Relaxed structures from a DFT study of the step O-H* + O-Hf(NEtMe)3* → (O)2Hf(NEtMe)2* + HNEtMe (earlier: Hf(NEtMe)4 binds at O-H and loses NEtMe as HNEtMe) on amorphous SiO2 with 4.1 OH per nm²

They can include metastable forms, forms that only their symmetry keeps from distorting, and reference structures, such as a clean host or a free molecule. Many lattices were held, and may come from another functional. Learned potentials proposed many of the starting structures, and made any amorphous part.

A slab (9 C, 35 H, 1 Hf, 3 N, 60 O and 29 Si atoms), relaxed in r2SCAN+rVV10 with the first 34 atoms held:
137
Lattice="12.0481 0 0 -0.1842 12.0409 0 0 0 26" pbc="T T F"
H 6.495 8.504 4.75
H 5.891 4.253 4.939
H 1.397 2.37 4.971
H 11.44 11.547 4.986
O 0.269 11.59 5.368
O 0.771 2.226 5.683
O 8.161 3.645 5.842
H 10.634 4.226 5.962
Si 6.606 3.958 6.186
Si 6.571 8.685 6.199
Si 0.771 0.764 6.404
O 7.192 10.182 6.494
H 2.94 4.14 6.634
Si 9.444 3.98 6.777
O 7.549 7.546 6.842
O 5.076 8.57 6.836
O 5.941 2.668 6.898
O 2.237 0.405 6.96
O 6.488 5.182 7.231
O 9.145 0.083 7.454
O 11.695 0.874 7.534
O 9.067 5.368 7.56
O 3.884 10.753 7.625
O 9.703 2.679 7.701
Si 7.654 6.183 7.718
Si 7.948 10.878 7.75
Si 3.326 0.06 8.096
Si 10.2 1.178 8.051
Si 4.285 9.267 8.062
O 8.806 9.659 8.397
O 2.968 8.441 8.585
O 6.863 11.426 8.851
O 5.329 9.28 9.312
O 2.308 11.819 9.435
Si 3.019 4.292 8.076
O 3.016 5.889 8.208
O 4.472 1.162 8.41
Si 5.366 2.513 8.42
O 4.385 3.746 8.744
O 1.804 3.579 8.881
O 7.318 6.419 9.286
Si 2.849 7.019 9.318
O 6.531 2.611 9.557
O 10.347 1.092 9.654
O 1.397 6.793 10.009
Si 9.196 9.471 9.965
O 10.679 10.002 10.25
O 11.723 3.282 10.279
O 4.13 7.026 10.329
Si 1.29 3.31 10.395
O 9.039 3.179 10.518
O 9.004 7.956 10.463
Si 7.106 11.487 10.455
Si 10.451 2.365 10.664
Si 7.658 7.08 10.715
Si 4.96 8.398 10.66
O 7.964 0.854 10.81
Si 7.61 2.43 10.76
Si 2.004 0.282 10.89
O 8.168 10.349 10.854
O 1.943 1.919 10.959
O 0.327 11.791 11.13
O 6.405 7.988 11.246
O 1.697 4.58 11.358
Si 1.171 6.125 11.476
O 5.856 11.315 11.469
O 3.968 9.257 11.599
Si 11.403 10.592 11.57
O 7.951 6.04 11.912
O 2.765 11.63 12.02
O 11.712 6.134 12.081
O 0.201 9.332 12.134
O 10.733 1.853 12.159
O 7.123 2.772 12.265
O 1.96 7.188 12.438
O 10.317 11.25 12.603
Si 3.37 10.279 12.704
H 2.833 3.359 13.071
Si 1.163 8.459 13.107
Si 5.962 11.267 13.12
Si 10.333 0.719 13.249
H 8.021 10.386 13.221
Si 8.278 6.427 13.469
O 9.736 7.155 13.504
O 8.792 1.051 13.632
Si 7.378 1.879 13.627
Si 11.228 6.55 13.601
O 2.282 9.497 13.628
O 7.141 10.248 13.596
O 6.259 0.717 13.69
O 4.576 10.681 13.687
H 3.825 5.366 13.831
H 7.038 8.273 13.893
H 1.561 2.562 13.999
C 2.515 3.108 14.087
O 7.139 7.34 14.139
O 0.168 7.738 14.173
O 8.422 5.061 14.351
O 11.328 0.736 14.5
H 3.253 2.409 14.508
H 9.34 4.912 14.642
O 11.268 5.274 14.586
H 7.499 3.723 14.81
O 7.182 2.803 14.918
N 2.379 4.31 14.908
C 3.605 5.095 14.877
H 11.557 1.519 15.069
H 4.448 4.468 15.211
H 2.702 6.99 15.404
H 4.457 6.925 15.611
C 3.533 6.351 15.719
H 9.567 3.035 15.849
Hf 0.577 4.393 15.803
H 2.089 1.711 16.28
N 0.12 2.471 16.462
H 0.396 7.406 16.52
H 0.854 0.486 16.605
C 1.165 1.515 16.828
H 3.391 6.112 16.776
C 9.853 3.197 16.891
H 10.135 4.25 17.034
H 10.632 1.213 17.16
C 10.973 2.253 17.281
N 0.718 5.544 17.442
H 8.958 3.024 17.492
C 0.569 6.987 17.514
H 1.392 1.569 17.904
H 1.479 7.456 17.918
H 11.774 7.286 18.149
H 11.224 2.373 18.349
H 1.323 3.872 18.537
C 1.091 4.932 18.712
H 2.024 5.393 19.078
H 11.124 4.603 19.443
C 0.019 5.029 19.795
H 11.883 6.065 20.088
H 0.332 4.483 20.689

A slab (9 C, 35 H, 1 Hf, 3 N, 60 O and 29 Si atoms), relaxed in rev-vdW-DF2 with the first 34 atoms held:
137
Lattice="12.0481 0 0 -0.1842 12.0409 0 0 0 26" pbc="T T F"
H 6.495 8.504 4.75
H 5.891 4.253 4.939
H 1.397 2.37 4.971
H 11.44 11.547 4.986
O 0.269 11.59 5.368
O 0.771 2.226 5.683
O 8.161 3.645 5.842
H 10.634 4.226 5.962
Si 6.606 3.958 6.186
Si 6.571 8.685 6.199
Si 0.771 0.764 6.404
O 7.192 10.182 6.494
H 2.94 4.14 6.634
Si 9.444 3.98 6.777
O 7.549 7.546 6.842
O 5.076 8.57 6.836
O 5.941 2.668 6.898
O 2.237 0.405 6.96
O 6.488 5.182 7.231
O 9.145 0.083 7.454
O 11.695 0.874 7.534
O 9.067 5.368 7.56
O 3.884 10.753 7.625
O 9.703 2.679 7.701
Si 7.654 6.183 7.718
Si 7.948 10.878 7.75
Si 3.326 0.06 8.096
Si 10.2 1.178 8.051
Si 4.285 9.267 8.062
O 8.806 9.659 8.397
O 2.968 8.441 8.585
O 6.863 11.426 8.851
O 5.329 9.28 9.312
O 2.308 11.819 9.435
Si 3 4.288 8.078
O 2.939 5.894 8.204
O 4.476 1.168 8.43
Si 5.367 2.53 8.435
O 4.386 3.778 8.765
O 1.788 3.536 8.875
O 7.311 6.4 9.303
Si 2.821 7.021 9.338
O 6.533 2.634 9.581
O 10.348 1.093 9.67
Si 9.212 9.46 9.972
O 1.364 6.832 10.058
O 11.72 3.306 10.309
O 4.13 6.997 10.335
O 10.704 9.999 10.258
Si 1.298 3.307 10.415
O 9.032 7.931 10.474
Si 7.107 11.482 10.471
O 9.035 3.206 10.561
Si 10.449 2.37 10.695
Si 7.668 7.062 10.741
Si 4.958 8.386 10.67
O 7.965 0.859 10.847
Si 7.6 2.445 10.804
Si 2.029 0.275 10.916
O 8.177 10.337 10.874
O 1.965 1.92 10.999
O 0.347 11.778 11.185
O 6.411 7.987 11.272
O 1.731 4.585 11.372
Si 1.17 6.126 11.528
O 5.856 11.299 11.502
O 3.947 9.235 11.617
Si 11.404 10.577 11.614
O 7.954 6.026 11.962
O 2.811 11.642 12.054
O 10.748 1.857 12.2
O 11.707 6.105 12.156
O 0.18 9.294 12.19
O 7.096 2.789 12.316
O 1.979 7.17 12.512
O 10.302 11.238 12.649
Si 3.385 10.267 12.746
H 2.813 3.395 13.137
Si 1.164 8.447 13.182
Si 5.988 11.25 13.165
Si 10.339 0.722 13.304
H 8.082 10.392 13.264
Si 8.261 6.434 13.534
O 9.731 7.168 13.581
O 7.194 10.242 13.645
O 6.243 0.71 13.75
O 8.793 1.07 13.7
Si 7.361 1.891 13.691
Si 11.224 6.534 13.687
O 2.279 9.512 13.694
O 4.608 10.626 13.744
H 1.499 2.597 14.034
H 3.889 5.303 13.979
H 7.04 8.308 13.961
C 2.478 3.109 14.149
O 7.107 7.356 14.196
O 0.179 7.722 14.273
O 8.403 5.064 14.435
H 3.196 2.359 14.543
O 11.351 0.726 14.558
H 9.337 4.91 14.714
O 11.245 5.25 14.685
H 7.478 3.744 14.887
O 7.144 2.816 14.994
N 2.382 4.282 15.024
C 3.642 5.025 15.027
H 11.557 1.508 15.157
H 4.462 4.354 15.363
H 2.817 6.968 15.56
H 4.577 6.81 15.791
Hf 0.571 4.38 15.914
C 3.616 6.279 15.884
H 9.507 3.022 16.056
H 2.097 1.687 16.342
N 0.119 2.445 16.577
H 0.341 7.396 16.637
H 0.87 0.452 16.728
C 1.184 1.495 16.925
H 3.449 6.038 16.946
C 9.852 3.172 17.091
H 10.145 4.231 17.233
H 10.637 1.171 17.296
C 10.987 2.217 17.425
N 0.738 5.534 17.559
C 0.549 6.978 17.633
H 8.982 2.995 17.742
H 1.446 1.567 18.001
H 1.463 7.474 18.02
H 11.756 7.256 18.296
H 11.271 2.316 18.496
H 1.44 3.873 18.634
C 1.171 4.931 18.82
H 2.105 5.429 19.16
H 11.236 4.511 19.627
C 0.13 4.989 19.941
H 11.953 6.026 20.234
H 0.503 4.464 20.835

A slab (9 C, 35 H, 1 Hf, 3 N, 60 O and 29 Si atoms), relaxed in PBEsol with the first 34 atoms held:
137
Lattice="12.0481 0 0 -0.1842 12.0409 0 0 0 26" pbc="T T F"
H 6.495 8.504 4.75
H 5.891 4.253 4.939
H 1.397 2.37 4.971
H 11.44 11.547 4.986
O 0.269 11.59 5.368
O 0.771 2.226 5.683
O 8.161 3.645 5.842
H 10.634 4.226 5.962
Si 6.606 3.958 6.186
Si 6.571 8.685 6.199
Si 0.771 0.764 6.404
O 7.192 10.182 6.494
H 2.94 4.14 6.634
Si 9.444 3.98 6.777
O 7.549 7.546 6.842
O 5.076 8.57 6.836
O 5.941 2.668 6.898
O 2.237 0.405 6.96
O 6.488 5.182 7.231
O 9.145 0.083 7.454
O 11.695 0.874 7.534
O 9.067 5.368 7.56
O 3.884 10.753 7.625
O 9.703 2.679 7.701
Si 7.654 6.183 7.718
Si 7.948 10.878 7.75
Si 3.326 0.06 8.096
Si 10.2 1.178 8.051
Si 4.285 9.267 8.062
O 8.806 9.659 8.397
O 2.968 8.441 8.585
O 6.863 11.426 8.851
O 5.329 9.28 9.312
O 2.308 11.819 9.435
Si 3.004 4.287 8.088
O 2.951 5.892 8.21
O 4.473 1.169 8.413
Si 5.366 2.527 8.428
O 4.39 3.772 8.764
O 1.796 3.545 8.893
O 7.321 6.398 9.301
Si 2.827 7.021 9.34
O 6.535 2.621 9.567
O 10.361 1.088 9.663
Si 9.201 9.467 9.974
O 1.375 6.816 10.061
O 11.728 3.295 10.325
O 4.127 7.005 10.34
O 10.693 9.992 10.279
Si 1.302 3.302 10.427
O 9.045 3.195 10.54
O 9.025 7.938 10.462
Si 7.108 11.482 10.468
Si 10.453 2.357 10.69
Si 7.666 7.073 10.733
Si 4.957 8.39 10.664
O 7.986 0.852 10.814
Si 7.613 2.431 10.774
Si 2.019 0.269 10.91
O 8.166 10.334 10.88
O 1.96 1.911 11.005
O 0.343 11.766 11.169
O 6.406 7.985 11.259
O 1.739 4.575 11.385
Si 1.19 6.119 11.534
O 5.858 11.331 11.503
O 3.967 9.242 11.621
Si 11.408 10.569 11.623
O 7.961 6.057 11.964
O 2.795 11.629 12.043
O 10.737 1.841 12.193
O 11.739 6.085 12.183
O 0.187 9.291 12.199
O 7.102 2.777 12.277
O 1.996 7.172 12.504
Si 3.387 10.271 12.738
O 10.334 11.233 12.675
Si 1.179 8.44 13.175
Si 5.973 11.289 13.163
Si 10.332 0.719 13.305
H 2.561 3.491 13.314
H 8.065 10.472 13.311
Si 8.281 6.499 13.521
O 9.764 7.202 13.548
O 8.764 1.009 13.642
Si 7.377 1.894 13.652
Si 11.239 6.544 13.693
O 2.294 9.502 13.685
O 7.169 10.276 13.651
O 4.594 10.666 13.738
O 6.226 0.747 13.756
H 7.099 8.413 13.924
H 1.252 2.676 14.208
O 7.161 7.458 14.17
C 2.252 3.154 14.321
O 0.21 7.713 14.279
O 8.407 5.143 14.444
H 3.822 5.238 14.35
O 11.29 0.778 14.59
H 2.949 2.35 14.641
H 9.354 5.002 14.708
O 11.183 5.28 14.714
H 7.578 3.801 14.768
O 7.255 2.865 14.928
H 11.423 1.546 15.246
N 2.224 4.254 15.274
C 3.516 4.907 15.367
H 4.282 4.163 15.678
Hf 0.381 4.384 16.041
H 2.801 6.859 15.994
H 9.261 3.143 16.226
C 3.532 6.093 16.306
H 4.53 6.561 16.304
H 1.831 1.613 16.371
N 11.939 2.435 16.64
H 0.208 7.415 16.756
H 0.583 0.435 16.86
C 0.934 1.478 16.997
C 9.692 3.276 17.233
H 3.288 5.792 17.339
H 10.37 1.231 17.383
H 10.06 4.317 17.351
C 10.778 2.257 17.512
N 0.517 5.541 17.673
C 0.394 6.981 17.754
H 8.856 3.167 17.943
H 1.237 1.59 18.061
H 1.329 7.436 18.145
H 11.612 7.299 18.416
H 11.101 2.324 18.577
H 1.121 3.831 18.721
C 0.913 4.905 18.92
H 1.88 5.341 19.262
H 10.973 4.564 19.74
C 11.935 5.012 20.041
H 11.75 6.061 20.323
H 0.246 4.485 20.942

A slab (6 C, 26 H, 1 Hf, 2 N, 60 O and 29 Si atoms), relaxed in r2SCAN+rVV10 with the first 34 atoms held:
124
Lattice="12.0481 0 0 -0.1842 12.0409 0 0 0 24" pbc="T T F"
H 6.495 8.504 4.75
H 5.891 4.253 4.939
H 1.397 2.37 4.971
H 11.44 11.547 4.986
O 0.269 11.59 5.368
O 0.771 2.226 5.683
O 8.161 3.645 5.842
H 10.634 4.226 5.962
Si 6.606 3.958 6.186
Si 6.571 8.685 6.199
Si 0.771 0.764 6.404
O 7.192 10.182 6.494
H 2.94 4.14 6.634
Si 9.444 3.98 6.777
O 7.549 7.546 6.842
O 5.076 8.57 6.836
O 5.941 2.668 6.898
O 2.237 0.405 6.96
O 6.488 5.182 7.231
O 9.145 0.083 7.454
O 11.695 0.874 7.534
O 9.067 5.368 7.56
O 3.884 10.753 7.625
O 9.703 2.679 7.701
Si 7.654 6.183 7.718
Si 7.948 10.878 7.75
Si 3.326 0.06 8.096
Si 10.2 1.178 8.051
Si 4.285 9.267 8.062
O 8.806 9.659 8.397
O 2.968 8.441 8.585
O 6.863 11.426 8.851
O 5.329 9.28 9.312
O 2.308 11.819 9.435
Si 3.025 4.293 8.068
O 3.049 5.891 8.165
O 4.469 1.164 8.408
Si 5.36 2.515 8.415
O 4.385 3.748 8.744
O 1.814 3.58 8.879
O 7.323 6.413 9.288
Si 2.862 7.005 9.287
O 6.514 2.617 9.555
O 10.339 1.102 9.653
O 1.398 6.745 9.937
Si 9.172 9.49 9.987
O 11.724 3.294 10.243
O 4.133 7.012 10.309
Si 1.293 3.3 10.389
O 10.625 10.048 10.368
O 9.01 3.212 10.462
O 8.992 7.967 10.467
Si 7.082 11.503 10.458
Si 10.426 2.41 10.614
Si 7.596 2.448 10.748
Si 7.655 7.079 10.718
Si 4.956 8.386 10.653
O 7.947 0.872 10.801
Si 1.994 0.261 10.893
O 8.129 10.358 10.866
O 1.925 1.901 10.959
O 6.397 7.981 11.242
O 0.323 11.767 11.15
O 1.702 4.562 11.358
Si 1.159 6.109 11.411
O 5.82 11.344 11.462
O 3.963 9.232 11.599
Si 11.382 10.62 11.682
O 7.942 6.048 11.925
O 11.688 6.118 11.973
O 2.738 11.582 12.019
O 10.663 1.941 12.126
O 7.121 2.804 12.255
O 0.104 9.327 12.281
O 1.934 7.189 12.358
Si 3.339 10.23 12.708
O 10.421 11.373 12.782
Si 1.12 8.385 13.137
Si 5.906 11.306 13.114
Si 10.298 0.872 13.292
H 8.008 10.594 13.417
H 3.264 2.065 13.511
Si 11.223 6.389 13.533
Si 8.257 6.463 13.48
O 9.763 7.075 13.52
O 8.71 1.008 13.583
Si 7.332 1.895 13.614
O 2.261 9.426 13.63
O 7.104 10.326 13.622
O 6.172 0.77 13.663
H 3.203 4.506 13.736
O 4.54 10.674 13.682
H 7.087 8.385 13.845
O 7.17 7.456 14.11
H 1.937 1.113 14.174
O 0.199 7.52 14.171
O 11.191 4.973 14.307
C 2.632 1.932 14.402
O 8.298 5.121 14.416
O 11.159 1.385 14.542
N 1.844 3.146 14.616
H 9.219 4.905 14.64
C 2.638 4.365 14.668
H 7.451 3.746 14.809
H 1.993 5.242 14.803
O 7.207 2.803 14.923
Hf 11.934 3.192 14.96
H 3.993 0.59 15.401
H 3.351 4.359 15.502
C 3.492 1.54 15.597
H 4.271 2.278 15.799
H 2.872 1.427 16.491
H 9.74 3.083 16.473
N 11.783 3.395 16.934
C 10.38 3.379 17.322
H 0.88 5.815 17.595
H 1.672 3.44 17.657
H 10.016 4.356 17.667
C 0.667 3.699 18.004
H 10.187 2.635 18.108
C 0.644 5.162 18.439
H 11.714 5.453 18.828
H 0.453 3.051 18.869
H 1.38 5.339 19.227

A slab (6 C, 26 H, 1 Hf, 2 N, 60 O and 29 Si atoms), relaxed in rev-vdW-DF2 with the first 34 atoms held:
124
Lattice="12.0481 0 0 -0.1842 12.0409 0 0 0 24" pbc="T T F"
H 6.495 8.504 4.75
H 5.891 4.253 4.939
H 1.397 2.37 4.971
H 11.44 11.547 4.986
O 0.269 11.59 5.368
O 0.771 2.226 5.683
O 8.161 3.645 5.842
H 10.634 4.226 5.962
Si 6.606 3.958 6.186
Si 6.571 8.685 6.199
Si 0.771 0.764 6.404
O 7.192 10.182 6.494
H 2.94 4.14 6.634
Si 9.444 3.98 6.777
O 7.549 7.546 6.842
O 5.076 8.57 6.836
O 5.941 2.668 6.898
O 2.237 0.405 6.96
O 6.488 5.182 7.231
O 9.145 0.083 7.454
O 11.695 0.874 7.534
O 9.067 5.368 7.56
O 3.884 10.753 7.625
O 9.703 2.679 7.701
Si 7.654 6.183 7.718
Si 7.948 10.878 7.75
Si 3.326 0.06 8.096
Si 10.2 1.178 8.051
Si 4.285 9.267 8.062
O 8.806 9.659 8.397
O 2.968 8.441 8.585
O 6.863 11.426 8.851
O 5.329 9.28 9.312
O 2.308 11.819 9.435
Si 3.006 4.287 8.072
O 2.97 5.896 8.161
O 4.473 1.168 8.429
Si 5.361 2.531 8.43
O 4.389 3.782 8.764
O 1.802 3.537 8.878
O 7.316 6.398 9.303
Si 2.835 7.007 9.308
O 6.521 2.641 9.575
O 10.34 1.1 9.668
O 1.368 6.785 9.994
Si 9.191 9.479 9.994
O 11.725 3.315 10.274
O 4.136 6.982 10.313
Si 1.305 3.295 10.415
O 10.655 10.044 10.374
O 9.013 3.235 10.509
O 9.023 7.943 10.477
Si 7.084 11.497 10.473
Si 10.43 2.41 10.647
Si 7.666 7.063 10.742
Si 4.955 8.374 10.662
O 7.948 0.875 10.839
Si 7.589 2.462 10.791
Si 2.02 0.255 10.919
O 8.144 10.348 10.887
O 1.953 1.902 11.006
O 0.342 11.761 11.204
O 6.406 7.984 11.269
O 1.738 4.563 11.382
Si 1.162 6.108 11.471
O 5.821 11.322 11.492
O 3.938 9.207 11.615
Si 11.388 10.605 11.723
O 7.949 6.034 11.969
O 11.687 6.091 12.056
O 2.783 11.592 12.056
O 10.692 1.936 12.167
O 7.092 2.821 12.303
O 0.094 9.292 12.329
O 1.956 7.169 12.442
Si 3.356 10.217 12.751
O 10.409 11.354 12.833
Si 1.127 8.375 13.215
Si 5.937 11.283 13.157
Si 10.309 0.872 13.347
H 8.068 10.574 13.435
Si 8.244 6.463 13.54
O 8.713 1.032 13.644
H 3.306 2.096 13.645
Si 11.218 6.384 13.625
O 9.757 7.097 13.595
O 6.162 0.757 13.717
Si 7.314 1.907 13.673
O 2.262 9.442 13.701
O 7.158 10.309 13.665
O 4.577 10.619 13.737
H 3.23 4.54 13.862
H 7.084 8.401 13.919
O 7.134 7.451 14.167
H 1.953 1.134 14.276
O 0.209 7.514 14.274
O 11.164 4.963 14.419
C 2.654 1.95 14.531
O 8.301 5.11 14.481
O 11.183 1.377 14.61
H 9.239 4.901 14.698
N 1.869 3.173 14.753
C 2.672 4.393 14.808
H 7.436 3.762 14.886
O 7.155 2.815 14.995
H 2.03 5.278 14.963
Hf 11.946 3.188 15.072
H 4.008 0.579 15.525
H 3.405 4.372 15.636
C 3.496 1.53 15.737
H 4.275 2.271 15.974
H 2.855 1.391 16.623
H 9.72 3.012 16.643
N 11.777 3.369 17.059
C 10.38 3.314 17.484
H 0.887 5.809 17.705
H 1.689 3.424 17.76
H 10.001 4.287 17.854
C 0.678 3.681 18.12
H 10.229 2.555 18.276
C 0.653 5.148 18.556
H 0.478 3.027 18.996
H 11.716 5.441 18.953
H 1.398 5.329 19.348

A slab (6 C, 26 H, 1 Hf, 2 N, 60 O and 29 Si atoms), relaxed in PBEsol with the first 34 atoms held:
124
Lattice="12.0481 0 0 -0.1842 12.0409 0 0 0 24" pbc="T T F"
H 6.495 8.504 4.75
H 5.891 4.253 4.939
H 1.397 2.37 4.971
H 11.44 11.547 4.986
O 0.269 11.59 5.368
O 0.771 2.226 5.683
O 8.161 3.645 5.842
H 10.634 4.226 5.962
Si 6.606 3.958 6.186
Si 6.571 8.685 6.199
Si 0.771 0.764 6.404
O 7.192 10.182 6.494
H 2.94 4.14 6.634
Si 9.444 3.98 6.777
O 7.549 7.546 6.842
O 5.076 8.57 6.836
O 5.941 2.668 6.898
O 2.237 0.405 6.96
O 6.488 5.182 7.231
O 9.145 0.083 7.454
O 11.695 0.874 7.534
O 9.067 5.368 7.56
O 3.884 10.753 7.625
O 9.703 2.679 7.701
Si 7.654 6.183 7.718
Si 7.948 10.878 7.75
Si 3.326 0.06 8.096
Si 10.2 1.178 8.051
Si 4.285 9.267 8.062
O 8.806 9.659 8.397
O 2.968 8.441 8.585
O 6.863 11.426 8.851
O 5.329 9.28 9.312
O 2.308 11.819 9.435
Si 3.011 4.29 8.081
O 2.982 5.897 8.173
O 4.469 1.171 8.41
Si 5.359 2.528 8.424
O 4.393 3.778 8.762
O 1.807 3.549 8.89
O 7.324 6.394 9.302
Si 2.837 7.01 9.316
O 6.513 2.622 9.573
O 10.356 1.097 9.66
O 1.375 6.771 10.004
Si 9.175 9.484 9.996
O 11.727 3.313 10.28
O 4.126 6.996 10.328
Si 1.304 3.295 10.418
O 10.632 10.041 10.402
O 9.017 3.227 10.475
O 9.017 7.946 10.463
Si 7.083 11.496 10.472
Si 10.431 2.405 10.632
Si 7.664 7.072 10.735
Si 4.953 8.381 10.659
O 7.975 0.865 10.805
Si 7.605 2.443 10.763
Si 2.009 0.254 10.91
O 8.118 10.333 10.889
O 1.938 1.896 11
O 0.337 11.747 11.172
O 6.399 7.978 11.257
O 1.746 4.552 11.391
Si 1.183 6.097 11.484
O 5.825 11.366 11.503
O 3.967 9.228 11.625
Si 11.397 10.599 11.726
O 7.958 6.062 11.972
O 2.763 11.594 12.049
O 10.669 1.927 12.149
O 11.72 6.063 12.092
O 7.126 2.799 12.278
O 0.115 9.292 12.322
O 1.977 7.169 12.438
Si 3.357 10.233 12.745
O 10.466 11.357 12.861
Si 1.145 8.374 13.202
Si 5.921 11.328 13.164
Si 10.318 0.871 13.333
Si 8.27 6.525 13.527
O 8.711 0.948 13.606
Si 7.362 1.901 13.648
Si 11.24 6.394 13.644
O 9.793 7.124 13.572
H 8.031 10.714 13.583
O 6.168 0.796 13.743
O 2.279 9.438 13.69
O 7.13 10.348 13.685
O 4.555 10.676 13.736
H 3.243 2.278 13.908
H 7.154 8.505 13.889
O 7.194 7.55 14.139
O 0.235 7.524 14.274
H 3.09 4.702 14.383
H 1.959 1.206 14.503
O 11.137 5.006 14.487
O 8.313 5.187 14.49
O 11.144 1.429 14.603
H 9.263 5 14.703
C 2.608 2.054 14.792
H 7.563 3.813 14.782
O 7.323 2.85 14.942
N 1.754 3.203 15.068
Hf 11.821 3.215 15.204
C 2.473 4.45 15.269
H 1.77 5.289 15.435
H 4.07 0.742 15.696
C 3.488 1.64 15.962
H 3.143 4.411 16.15
H 4.215 2.426 16.229
H 9.467 2.955 16.508
H 2.875 1.409 16.85
N 11.466 3.289 17.166
C 10.047 3.144 17.439
H 9.599 4.044 17.907
H 1.306 3.321 18.025
H 9.847 2.273 18.098
C 0.252 3.405 18.345
H 0.271 5.575 18.49
H 0.056 2.538 19.016
C 0.054 4.699 19.124
H 11.07 4.797 19.5
H 0.727 4.73 19.997
